Relaxed crystal structures

Hf4ON (P21/c), relaxed in r2SCAN:
{"group": "P2_1/c", "cell": {"a": 6.386, "b": 5.096, "c": 6.472, "beta": 119.56}, "sites": [["Hf", "4e", 0.1719, 0.2466, 0.8366], ["Hf", "4e", 0.3356, 0.7478, 0.165], ["O", "2a", 0, 0, 0], ["N", "2b", 0.5, 0, 0]]}
